Relaxed structures: I-42d CuInSe2(101) on R-3m RbNdO2(10-14)

3 cells of CuInSe2(101) on 4 of RbNdO2(10-14), with [11-1] along [1-210]; the film is strained by +2.3% and −2.2% in the plane and +0.2% along its normal. The learned potential PET-MAD placed the film on the substrate, for up to three pairs of terminations. DFT then relaxed up to 6 Å on each side of the interface, with the rest of the substrate held and the rest of the film rigid, and the same atoms of each slab alone.

The interface (30 Cu, 30 In, 28 Nd, 56 O, 28 Rb and 60 Se atoms), relaxed in r2SCAN+rVV10:
232
Lattice="7.2678 0 0 0 15.5057 0 0 0 57.6" pbc="T T F"
Rb 0.005 5.156 6.716
Rb 3.639 5.156 6.716
Rb 0.005 12.909 6.716
Rb 3.639 12.909 6.716
O 1.815 7.481 6.943
O 5.449 7.481 6.943
O 1.815 15.234 6.943
O 5.449 15.234 6.943
Nd 3.631 1.206 7.066
Nd 7.265 1.206 7.066
Nd 3.631 8.959 7.066
Nd 7.265 8.959 7.066
O 1.816 2.878 7.259
O 5.449 2.878 7.259
O 1.816 10.631 7.259
O 5.449 10.631 7.259
O 0.001 1.465 9.415
O 3.635 1.465 9.415
O 0.001 9.218 9.415
O 3.635 9.218 9.415
Nd 1.814 3.103 9.644
Nd 5.448 3.103 9.644
Nd 1.814 10.856 9.644
Nd 5.448 10.856 9.644
Rb 1.821 6.901 9.698
Rb 5.454 6.901 9.698
Rb 1.821 14.654 9.698
Rb 5.454 14.654 9.698
O 0 4.665 9.924
O 3.634 4.665 9.924
O 0 12.418 9.924
O 3.634 12.418 9.924
O 1.817 3.244 12.166
O 5.451 3.244 12.166
O 1.817 10.997 12.166
O 5.451 10.997 12.166
Rb 0 0.94 12.401
Rb 3.634 0.94 12.401
Nd 0 4.816 12.401
Nd 3.634 4.816 12.401
Rb 0 8.693 12.401
Rb 3.634 8.693 12.401
Nd 0 12.569 12.401
Nd 3.634 12.569 12.401
O 1.817 6.388 12.637
O 5.451 6.388 12.637
O 1.817 14.141 12.637
O 5.451 14.141 12.637
O 0 4.948 14.812
O 3.634 4.948 14.812
O 0 12.701 14.812
O 3.634 12.701 14.812
Rb 1.817 2.643 15.048
Rb 5.451 2.643 15.048
Nd 1.817 6.519 15.048
Nd 5.451 6.519 15.048
Rb 1.817 10.396 15.048
Rb 5.451 10.396 15.048
Nd 1.817 14.272 15.048
Nd 5.451 14.272 15.048
O 0 0.338 15.284
O 3.634 0.338 15.284
O 0 8.091 15.284
O 3.634 8.091 15.284
O 1.817 6.651 17.458
O 5.451 6.651 17.458
O 1.817 14.404 17.458
O 5.451 14.404 17.458
Nd 0 0.47 17.694
Nd 3.634 0.47 17.694
Rb 0 4.346 17.694
Rb 3.634 4.346 17.694
Nd 0 8.223 17.694
Nd 3.634 8.223 17.694
Rb 0 12.099 17.694
Rb 3.634 12.099 17.694
O 1.817 2.042 17.93
O 5.451 2.042 17.93
O 1.817 9.794 17.93
O 5.451 9.794 17.93
O 3.642 0.627 20.108
O 7.259 0.624 20.11
O 0 8.342 20.119
O 3.625 8.342 20.11
Nd 5.46 2.141 20.343
Rb 5.447 6.085 20.304
Rb 1.782 13.818 20.322
Rb 5.47 13.816 20.322
Nd 1.808 2.152 20.366
Nd 1.813 9.887 20.366
Nd 5.442 9.872 20.381
Rb 1.821 6.138 20.452
O 0.011 3.766 20.621
O 3.624 3.768 20.644
O 3.634 11.505 20.601
O 7.254 11.493 20.599
O 5.46 2.346 22.749
O 1.817 2.37 22.717
O 1.812 10.055 22.695
O 5.433 10.063 22.745
Rb 3.566 0.002 22.929
Nd 3.695 3.909 22.913
Nd 7.222 3.896 22.91
O 5.456 5.421 22.928
Nd 3.626 11.714 22.884
Nd 7.254 11.703 22.883
O 1.794 13.16 23.014
O 5.449 13.158 22.996
Rb 7.195 7.871 23.3
O 1.857 5.441 23.44
Rb 3.669 7.855 23.399
Rb 7.244 15.485 23.438
Cu 1.577 5.555 25.27
Se 1.69 9.996 25.723
Se 6.569 5.001 25.94
Se 4.173 15.129 26.033
Cu 3.662 10.799 26.471
Cu 6.074 0.627 26.713
Se 2.933 6.373 27.1
Cu 5.29 6.52 27.18
Cu 0.924 11.633 27.164
Se 0.843 1.424 27.339
Cu 3.43 1.389 27.292
Se 5.624 11.592 27.326
In 1.735 8.594 27.949
In 6.72 3.609 28.04
In 4.248 13.699 28.145
Se 6.554 7.827 28.697
Se 1.772 13.04 28.805
Se 4.293 2.822 28.858
In 2.961 5.011 29.355
In 5.396 10.022 29.447
In 0.561 15.301 29.383
Se 2.924 9.532 30.146
Se 0.569 4.454 30.243
Se 5.398 14.77 30.228
Cu 4.212 1.302 30.719
Cu 6.636 6.488 30.702
Cu 1.809 11.579 30.733
Se 1.908 0.925 31.321
Se 4.331 6.094 31.321
Se 6.753 11.262 31.321
Cu 0.592 2.828 32.007
Cu 3.014 7.997 32.007
Cu 5.437 13.165 32.007
Se 5.546 2.282 32.473
Se 0.7 7.451 32.473
Se 3.123 12.619 32.473
In 4.243 4.39 33.295
In 6.665 9.558 33.295
In 1.82 14.727 33.295
Se 1.785 3.695 33.923
Se 4.207 8.864 33.923
Se 6.63 14.033 33.923
In 5.455 0.753 34.59
In 0.61 5.922 34.59
In 3.033 11.09 34.59
Se 2.994 0.272 35.379
Se 5.417 5.44 35.379
Se 0.572 10.609 35.379
Cu 1.818 2.313 35.902
Cu 4.24 7.481 35.902
Cu 6.663 12.65 35.902
Se 6.767 1.953 36.512
Se 1.922 7.121 36.512
Se 4.344 12.29 36.512
Cu 5.451 3.856 37.198
Cu 0.606 9.025 37.198
Cu 3.028 14.193 37.198
Se 3.137 3.31 37.664
Se 5.559 8.478 37.664
Se 0.714 13.647 37.664
In 6.679 0.249 38.486
In 1.834 5.418 38.486
In 4.256 10.586 38.486
Se 6.644 4.723 39.114
Se 1.799 9.892 39.114
Se 4.221 15.06 39.114
In 3.046 1.781 39.781
In 5.469 6.95 39.781
In 0.624 12.118 39.781
Se 0.585 1.299 40.57
Se 3.008 6.468 40.57
Se 5.431 11.637 40.57
Cu 6.677 3.341 41.093
Cu 1.831 8.509 41.093
Cu 4.254 13.678 41.093
Se 4.358 2.981 41.703
Se 6.781 8.149 41.703
Se 1.935 13.318 41.703
Cu 3.042 4.884 42.389
Cu 5.464 10.053 42.389
Cu 0.619 15.221 42.389
Se 0.728 4.338 42.855
Se 3.15 9.506 42.855
Se 5.573 14.675 42.855
In 4.27 1.277 43.677
In 6.693 6.445 43.677
In 1.847 11.614 43.677
Se 1.812 0.583 44.305
Se 4.235 5.751 44.305
Se 6.657 10.92 44.305
In 0.637 2.809 44.972
In 3.06 7.978 44.972
In 5.483 13.146 44.972
Se 5.459 2.326 45.752
Se 0.614 7.495 45.752
Se 3.037 12.663 45.752
Cu 4.25 4.352 46.297
Cu 6.672 9.521 46.297
Cu 1.827 14.689 46.297
Se 1.934 3.991 46.898
Se 4.357 9.159 46.898
Se 6.78 14.328 46.898
Cu 5.619 0.85 47.667
Cu 0.773 6.019 47.667
Cu 3.196 11.187 47.667
Se 3.236 0.289 47.937
Se 5.659 5.457 47.937
Se 0.814 10.626 47.937
In 1.799 2.298 48.915
In 4.222 7.466 48.915
In 6.644 12.635 48.915
In 5.17 3.458 49.45
In 0.325 8.626 49.45
In 2.748 13.795 49.45
Se 6.735 1.479 49.695
Se 1.89 6.647 49.695
Se 4.312 11.816 49.695
Se 3.098 3.354 50.846
Se 5.521 8.522 50.846
Se 0.675 13.691 50.846

The strained slab of I-42d CuInSe2(101) alone (30 Cu, 30 In and 60 Se atoms), relaxed in r2SCAN+rVV10:
120
Lattice="7.2678 0 0 0 15.5057 0 0 0 38.4" pbc="T T F"
Se 6.524 4.876 6.675
Se 1.679 10.045 6.674
Se 4.104 15.214 6.674
Cu 6.06 0.557 7.413
Cu 1.212 5.727 7.413
Cu 3.635 10.896 7.413
Cu 3.416 1.392 8.074
Cu 5.836 6.56 8.074
Cu 0.99 11.729 8.074
Se 0.775 1.377 8.2
Se 3.197 6.546 8.2
Se 5.62 11.715 8.2
In 6.65 3.535 8.872
In 1.804 8.704 8.871
In 4.226 13.872 8.872
Se 4.226 2.808 9.705
Se 6.648 7.976 9.704
Se 1.802 13.145 9.704
In 2.938 5.007 10.303
In 5.361 10.176 10.302
In 0.516 15.344 10.303
Se 0.502 4.463 11.073
Se 2.924 9.632 11.073
Se 5.347 14.8 11.073
Cu 4.205 1.334 11.617
Cu 6.628 6.503 11.617
Cu 1.782 11.672 11.616
Se 1.887 0.987 12.213
Se 4.309 6.155 12.213
Se 6.732 11.324 12.213
Cu 0.571 2.89 12.899
Cu 2.993 8.058 12.899
Cu 5.416 13.227 12.899
Se 5.524 2.343 13.365
Se 0.679 7.512 13.365
Se 3.102 12.681 13.365
In 4.221 4.451 14.187
In 6.644 9.62 14.187
In 1.799 14.788 14.187
Se 1.764 3.757 14.814
Se 4.186 8.925 14.814
Se 6.609 14.094 14.814
In 5.434 0.815 15.482
In 0.589 5.983 15.482
In 3.011 11.152 15.482
Se 2.973 0.333 16.271
Se 5.396 5.502 16.271
Se 0.55 10.67 16.271
Cu 1.797 2.374 16.794
Cu 4.219 7.543 16.794
Cu 6.642 12.712 16.794
Se 6.746 2.014 17.404
Se 1.901 7.183 17.404
Se 4.323 12.351 17.404
Cu 5.43 3.918 18.09
Cu 0.584 9.086 18.09
Cu 3.007 14.255 18.09
Se 3.116 3.371 18.556
Se 5.538 8.54 18.556
Se 0.693 13.708 18.556
In 6.658 0.31 19.378
In 1.813 5.479 19.378
In 4.235 10.648 19.378
Se 6.623 4.785 20.005
Se 1.778 9.953 20.005
Se 4.2 15.122 20.005
In 3.025 1.843 20.673
In 5.448 7.011 20.673
In 0.603 12.18 20.673
Se 0.564 1.361 21.462
Se 2.987 6.53 21.462
Se 5.409 11.698 21.462
Cu 6.655 3.402 21.985
Cu 1.81 8.571 21.985
Cu 4.233 13.739 21.985
Se 4.337 3.042 22.595
Se 6.76 8.211 22.595
Se 1.914 13.379 22.595
Cu 3.021 4.945 23.28
Cu 5.443 10.114 23.28
Cu 0.598 15.283 23.28
Se 0.707 4.399 23.747
Se 3.129 9.568 23.747
Se 5.552 14.736 23.747
In 4.249 1.338 24.569
In 6.671 6.507 24.569
In 1.826 11.675 24.569
Se 1.791 0.644 25.196
Se 4.214 5.813 25.196
Se 6.636 10.981 25.196
In 0.616 2.871 25.864
In 3.039 8.039 25.864
In 5.461 13.208 25.864
Se 5.438 2.388 26.644
Se 0.593 7.556 26.644
Se 3.016 12.725 26.644
Cu 4.228 4.414 27.189
Cu 6.651 9.582 27.189
Cu 1.806 14.751 27.189
Se 1.913 4.052 27.789
Se 4.336 9.221 27.789
Se 6.758 14.389 27.789
Cu 5.597 0.912 28.559
Cu 0.752 6.08 28.559
Cu 3.175 11.249 28.559
Se 3.215 0.35 28.828
Se 5.638 5.519 28.828
Se 0.792 10.687 28.828
In 1.778 2.359 29.806
In 4.201 7.528 29.806
In 6.623 12.697 29.806
In 5.149 3.519 30.341
In 0.304 8.688 30.341
In 2.727 13.856 30.341
Se 6.714 1.54 30.587
Se 1.869 6.709 30.587
Se 4.291 11.877 30.587
Se 3.077 3.415 31.738
Se 5.5 8.584 31.738
Se 0.654 13.752 31.738

The interface (30 Cu, 30 In, 28 Nd, 56 O, 28 Rb and 60 Se atoms), relaxed in r2SCAN+rVV10:
232
Lattice="7.2678 0 0 0 15.5057 0 0 0 57.6" pbc="T T F"
Rb 0.005 5.156 6.658
Rb 3.639 5.156 6.658
Rb 0.005 12.909 6.658
Rb 3.639 12.909 6.658
O 1.815 7.481 6.885
O 5.449 7.481 6.885
O 1.815 15.234 6.885
O 5.449 15.234 6.885
Nd 3.631 1.206 7.008
Nd 7.265 1.206 7.008
Nd 3.631 8.959 7.008
Nd 7.265 8.959 7.008
O 1.816 2.878 7.2
O 5.449 2.878 7.2
O 1.816 10.631 7.2
O 5.449 10.631 7.2
O 0.001 1.465 9.356
O 3.635 1.465 9.356
O 0.001 9.218 9.356
O 3.635 9.218 9.356
Nd 1.814 3.103 9.586
Nd 5.448 3.103 9.586
Rb 1.821 6.901 9.64
Rb 5.454 6.901 9.64
Nd 1.814 10.856 9.586
Nd 5.448 10.856 9.586
Rb 1.821 14.654 9.64
Rb 5.454 14.654 9.64
O 0 4.665 9.866
O 3.634 4.665 9.866
O 0 12.418 9.866
O 3.634 12.418 9.866
O 1.817 3.244 12.107
O 5.451 3.244 12.107
O 1.817 10.997 12.107
O 5.451 10.997 12.107
Rb 0 0.94 12.343
Rb 3.634 0.94 12.343
Nd 0 4.816 12.343
Nd 3.634 4.816 12.343
Rb 0 8.693 12.343
Rb 3.634 8.693 12.343
Nd 0 12.569 12.343
Nd 3.634 12.569 12.343
O 1.817 6.388 12.579
O 5.451 6.388 12.579
O 1.817 14.141 12.579
O 5.451 14.141 12.579
O 0 4.948 14.754
O 3.634 4.948 14.754
O 0 12.701 14.754
O 3.634 12.701 14.754
Rb 1.817 2.643 14.989
Rb 5.451 2.643 14.989
Nd 1.817 6.519 14.989
Nd 5.451 6.519 14.989
Rb 1.817 10.396 14.989
Rb 5.451 10.396 14.989
Nd 1.817 14.272 14.989
Nd 5.451 14.272 14.989
O 0 0.338 15.225
O 3.634 0.338 15.225
O 0 8.091 15.225
O 3.634 8.091 15.225
O 1.817 6.651 17.4
O 5.451 6.651 17.4
O 1.817 14.404 17.4
O 5.451 14.404 17.4
Nd 0 0.47 17.636
Nd 3.634 0.47 17.636
Rb 0 4.346 17.636
Rb 3.634 4.346 17.636
Nd 0 8.223 17.636
Nd 3.634 8.223 17.636
Rb 0 12.099 17.636
Rb 3.634 12.099 17.636
O 1.817 2.042 17.872
O 5.451 2.042 17.872
O 1.817 9.794 17.872
O 5.451 9.794 17.872
O 3.598 0.636 20.049
O 7.261 0.638 20.042
O 3.634 8.313 20.052
O 7.236 8.318 20.053
Nd 1.79 2.137 20.292
Nd 5.43 2.155 20.311
Rb 1.784 6.063 20.299
Rb 5.429 6.106 20.27
Nd 1.807 9.868 20.319
Nd 5.426 9.896 20.312
Rb 1.802 13.827 20.261
Rb 5.438 13.841 20.262
O 3.605 11.482 20.519
O 7.255 11.479 20.523
O 3.602 3.801 20.607
O 7.229 3.767 20.644
O 5.367 2.381 22.587
O 1.787 2.316 22.724
O 1.792 10.067 22.657
O 5.42 10.07 22.656
Nd 3.595 11.728 22.825
Nd 7.242 11.703 22.798
Nd 3.508 3.859 22.895
O 1.729 5.343 22.943
O 1.773 13.174 22.892
O 5.436 13.175 22.882
Nd 0.023 3.798 22.958
Rb 7.207 7.805 23.125
Rb 3.68 0.027 23.241
Rb 3.6 7.893 23.309
Rb 0.006 15.424 23.319
O 5.311 5.214 24.05
Se 5.998 2.24 25.551
Se 4.094 13.059 25.838
In 5.157 4.663 26.021
Se 1.617 7.988 25.955
Se 2.66 3.975 26.752
Se 4.895 9.094 26.882
Se 0.087 14.326 26.937
In 2.596 14.58 27.205
In 0.102 9.426 27.317
In 1.483 6.052 27.656
In 3.87 11.318 27.713
In 6.317 1.099 27.765
Se 6.208 5.676 28.275
Se 3.826 0.751 28.661
Se 1.412 11.095 28.698
Cu 2.623 2.866 28.881
Cu 5.069 7.74 28.896
Cu 0.124 13.143 29.008
Se 2.728 7.362 29.605
Se 0.363 2.305 29.66
Se 5.131 12.585 29.652
Cu 6.251 4.219 30.237
Cu 1.404 9.268 30.291
Cu 3.823 14.512 30.293
Se 6.33 8.748 30.741
Se 3.959 3.64 30.771
Se 1.519 13.969 30.803
In 0.214 0.549 31.596
In 2.637 5.717 31.596
In 5.06 10.886 31.596
Se 0.179 5.023 32.224
Se 2.602 10.191 32.224
Se 5.024 15.36 32.224
In 3.85 2.081 32.892
In 6.272 7.249 32.892
In 1.427 12.418 32.892
Se 1.389 1.599 33.681
Se 3.811 6.768 33.681
Se 6.234 11.936 33.681
Cu 0.212 3.64 34.204
Cu 2.635 8.809 34.204
Cu 5.057 13.978 34.204
Se 5.161 3.28 34.813
Se 0.316 8.449 34.813
Se 2.739 13.618 34.813
Cu 1.423 0.015 35.499
Cu 3.845 5.184 35.499
Cu 6.268 10.352 35.499
Se 1.531 4.637 35.966
Se 3.954 9.806 35.966
Se 6.376 14.974 35.966
In 5.073 1.576 36.787
In 0.228 6.745 36.787
In 2.651 11.914 36.787
Se 2.616 0.882 37.415
Se 5.038 6.051 37.415
Se 0.193 11.219 37.415
In 1.441 3.109 38.083
In 3.863 8.277 38.083
In 6.286 13.446 38.083
Se 6.248 2.627 38.872
Se 1.402 7.796 38.872
Se 3.825 12.964 38.872
Cu 5.071 4.668 39.395
Cu 0.226 9.837 39.395
Cu 2.648 15.005 39.395
Se 2.752 4.308 40.004
Se 5.175 9.477 40.004
Se 0.33 14.646 40.004
Cu 6.281 1.043 40.69
Cu 1.436 6.211 40.69
Cu 3.859 11.38 40.69
Se 3.967 0.497 41.157
Se 6.39 5.665 41.157
Se 1.545 10.834 41.157
In 2.664 2.604 41.978
In 5.087 7.773 41.978
In 0.242 12.941 41.978
Se 0.207 1.91 42.606
Se 2.629 7.079 42.606
Se 5.052 12.247 42.606
In 6.3 4.137 43.273
In 1.454 9.305 43.273
In 3.877 14.474 43.273
Se 3.839 3.655 44.062
Se 6.261 8.823 44.062
Se 1.416 13.992 44.062
Cu 0.24 0.528 44.586
Cu 2.662 5.696 44.586
Cu 5.085 10.865 44.586
Se 5.189 0.168 45.195
Se 0.344 5.336 45.195
Se 2.766 10.505 45.195
Cu 3.873 2.071 45.881
Cu 6.295 7.239 45.881
Cu 1.45 12.408 45.881
Se 1.579 1.505 46.347
Se 4.001 6.673 46.347
Se 6.424 11.842 46.347
In 0.333 3.628 47.17
In 2.756 8.797 47.17
In 5.178 13.965 47.17
Se 5.101 3.001 47.728
Se 0.256 8.169 47.728
Se 2.679 13.338 47.728
In 1.565 0.074 48.56
In 3.987 5.242 48.56
In 6.41 10.411 48.56
Se 1.44 4.834 49.212
Se 3.862 10.003 49.212
Se 6.285 15.171 49.212
Cu 4.467 1.484 49.377
Cu 6.89 6.652 49.377
Cu 2.045 11.821 49.377
Cu 2.132 2.805 49.975
Cu 4.554 7.973 49.975
Cu 6.977 13.142 49.975
Se 2.743 0.776 50.74
Se 5.166 5.945 50.74
Se 0.321 11.113 50.74

The strained slab of I-42d CuInSe2(101) alone (30 Cu, 30 In and 60 Se atoms), relaxed in r2SCAN+rVV10:
120
Lattice="7.2678 0 0 0 15.5057 0 0 0 38.4" pbc="T T F"
Se 6.178 2.721 6.669
Se 1.334 7.889 6.668
Se 3.756 13.058 6.668
Se 2.338 4.018 7.851
Se 4.765 9.185 7.854
Se 7.183 14.355 7.853
In 4.854 4.346 8.027
In 0.011 9.515 8.027
In 2.43 14.683 8.03
In 6.16 1.085 8.635
In 1.315 6.254 8.635
In 3.74 11.422 8.636
Se 3.684 0.765 9.591
Se 6.107 5.934 9.59
Se 1.264 11.101 9.589
Cu 2.457 2.851 9.942
Cu 4.88 8.018 9.943
Cu 0.038 13.187 9.941
Se 0.166 2.304 10.608
Se 2.589 7.473 10.61
Se 5.014 12.642 10.61
Cu 6.123 4.212 11.286
Cu 1.277 9.38 11.287
Cu 3.701 14.548 11.286
Se 3.802 3.696 11.778
Se 6.224 8.865 11.779
Se 1.38 14.034 11.779
In 0.082 0.627 12.589
In 2.504 5.796 12.589
In 4.927 10.965 12.589
Se 0.046 5.102 13.217
Se 2.469 10.27 13.217
Se 4.892 15.439 13.217
In 3.717 2.16 13.884
In 6.139 7.328 13.884
In 1.294 12.497 13.884
Se 1.256 1.678 14.674
Se 3.679 6.846 14.674
Se 6.101 12.015 14.674
Cu 0.079 3.719 15.197
Cu 2.502 8.888 15.197
Cu 4.925 14.056 15.197
Se 5.029 3.359 15.806
Se 0.183 8.528 15.806
Se 2.606 13.696 15.806
Cu 1.29 0.094 16.492
Cu 3.712 5.262 16.492
Cu 6.135 10.431 16.492
Se 1.398 4.716 16.958
Se 3.821 9.885 16.958
Se 6.244 15.053 16.958
In 4.941 1.655 17.78
In 0.095 6.824 17.78
In 2.518 11.992 17.78
Se 2.483 0.961 18.408
Se 4.905 6.13 18.408
Se 0.06 11.298 18.408
In 1.308 3.188 19.075
In 3.731 8.356 19.075
In 6.153 13.525 19.075
Se 6.115 2.706 19.864
Se 1.27 7.874 19.864
Se 3.692 13.043 19.864
Cu 4.938 4.747 20.387
Cu 0.093 9.916 20.387
Cu 2.516 15.084 20.387
Se 2.62 4.387 20.997
Se 5.042 9.556 20.997
Se 0.197 14.724 20.997
Cu 6.149 1.122 21.683
Cu 1.303 6.29 21.683
Cu 3.726 11.459 21.683
Se 3.835 0.576 22.149
Se 6.257 5.744 22.149
Se 1.412 10.913 22.149
In 2.532 2.683 22.971
In 4.954 7.852 22.971
In 0.109 13.02 22.971
Se 0.074 1.989 23.599
Se 2.497 7.157 23.599
Se 4.919 12.326 23.599
In 6.167 4.215 24.266
In 1.322 9.384 24.266
In 3.744 14.553 24.266
Se 3.706 3.734 25.055
Se 6.128 8.902 25.055
Se 1.283 14.071 25.055
Cu 0.107 0.606 25.578
Cu 2.529 5.775 25.578
Cu 4.952 10.944 25.578
Se 5.056 0.246 26.188
Se 0.211 5.415 26.188
Se 2.633 10.584 26.188
Cu 3.74 2.15 26.874
Cu 6.162 7.318 26.874
Cu 1.317 12.487 26.874
Se 1.446 1.584 27.34
Se 3.868 6.752 27.34
Se 6.291 11.921 27.34
In 0.201 3.707 28.163
In 2.623 8.875 28.163
In 5.046 14.044 28.163
Se 4.969 3.079 28.721
Se 0.123 8.248 28.721
Se 2.546 13.416 28.721
In 1.432 0.152 29.552
In 3.854 5.321 29.552
In 6.277 10.489 29.552
Se 1.307 4.913 30.205
Se 3.729 10.082 30.205
Se 6.152 15.25 30.205
Cu 4.335 1.562 30.37
Cu 6.757 6.731 30.37
Cu 1.912 11.899 30.37
Cu 1.999 2.884 30.968
Cu 4.421 8.052 30.968
Cu 6.844 13.221 30.968
Se 2.61 0.855 31.733
Se 5.033 6.024 31.733
Se 0.188 11.192 31.733
